Relaxed structures: TiNb4

In TiNb4, every Nb atom was replaced by V, Ta or W. Each began in the structure of TiNb4, and the atoms and the lattice relaxed within its symmetry.

TiV4 (Fmmm), held on the lattice of TiNb4, spin-polarized, relaxed in PBEsol (Quantum ESPRESSO):
{"group": "Fmmm", "cell": {"a": 3.275, "b": 4.525, "c": 23.348}, "sites": [["Ti", "4a", 0, 0, 0], ["V", "8i", 0, 0, 0.2015], ["V", "8i", 0, 0, 0.3835]]}
